Relaxed crystal structures

PbPtF6 (R-3m), relaxed in r2SCAN:
{"group": "R-3m", "cell": {"a": 7.295, "c": 7.094}, "sites": [["Pb", "3a", 0, 0, 0], ["Pt", "3b", 0, 0, 0.5], ["F", "18h", 0.1184, 0.8816, 0.6743]]}

TlVF6 (R-3m), relaxed in r2SCAN:
{"group": "R-3m", "cell": {"a": 7.563, "c": 7.461}, "sites": [["Tl", "3a", 0, 0, 0], ["V", "3b", 0, 0, 0.5], ["F", "18h", 0.1104, 0.8896, 0.6399]]}

TlVF6 (R-3), relaxed in r2SCAN:
{"group": "R-3", "cell": {"a": 7.442, "c": 7.471}, "sites": [["Tl", "3a", 0, 0, 0], ["V", "3b", 0, 0, 0.5], ["F", "18f", 0.1589, 0.9421, 0.6397]]}

AgVF6 (R-3), relaxed in r2SCAN:
{"group": "R-3", "cell": {"a": 5.14, "c": 14.578}, "sites": [["Ag", "3a", 0, 0, 0], ["V", "3b", 0, 0, 0.5], ["F", "18f", 0.3521, 0.3927, 0.0955]]}

TlBiF6 (R-3), relaxed in r2SCAN:
{"group": "R-3", "cell": {"a": 7.672, "c": 7.794}, "sites": [["Tl", "3a", 0, 0, 0], ["Bi", "3b", 0, 0, 0.5], ["F", "18f", 0.1764, 0.9441, 0.6541]]}

HgWF6 (R-3), relaxed in r2SCAN:
{"group": "R-3", "cell": {"a": 8.117, "c": 8.575}, "sites": [["Hg", "3a", 0, 0, 0], ["W", "3b", 0, 0, 0.5], ["F", "18f", 0.1739, 0.9793, 0.6241]]}

InPaF6 (R-3), relaxed in r2SCAN:
{"group": "R-3", "cell": {"a": 7.677, "c": 8.105}, "sites": [["In", "3a", 0, 0, 0], ["Pa", "3b", 0, 0, 0.5], ["F", "18f", 0.1896, 0.9503, 0.657]]}

PbPdF6 (R-3), relaxed in r2SCAN:
{"group": "R-3", "cell": {"a": 7.181, "c": 6.96}, "sites": [["Pb", "3a", 0, 0, 0], ["Pd", "3b", 0, 0, 0.5], ["F", "18f", 0.1677, 0.9339, 0.6717]]}

TlVF6 (P42/mcm), relaxed in r2SCAN:
{"group": "P4_2/mcm", "cell": {"a": 5.223, "c": 9.859}, "sites": [["Tl", "2d", 0.5, 0.5, 0.25], ["V", "2a", 0, 0, 0], ["F", "4i", 0.2421, 0.2421, 0], ["F", "8o", 0.1701, 0.1701, 0.3721]]}

TlVF6 (R-3), relaxed in r2SCAN:
{"group": "R-3", "cell": {"a": 5.414, "c": 15.02}, "sites": [["Tl", "3a", 0, 0, 0], ["V", "3b", 0, 0, 0.5], ["F", "18f", 0.4429, 0.4702, 0.098]]}
